Relaxed structures from a DFT study of TaZn2 (P63/mmc)

They can include metastable forms and reference structures, such as a clean host or a free molecule. Learned potentials proposed many of the starting structures, and made any amorphous part.

A crystal (TaZn2), relaxed in rev-vdW-DF2:
{"group": "P6_3/mmc", "cell": {"a": 5.016, "c": 16.211}, "sites": [["Ta", "4e", 0, 0, 0.0912], ["Ta", "4f", "1/3", "2/3", 0.6565], ["Zn", "4f", "1/3", "2/3", 0.1269], ["Zn", "6g", 0, 0.5, 0], ["Zn", "6h", 0.1605, 0.321, 0.25]]}
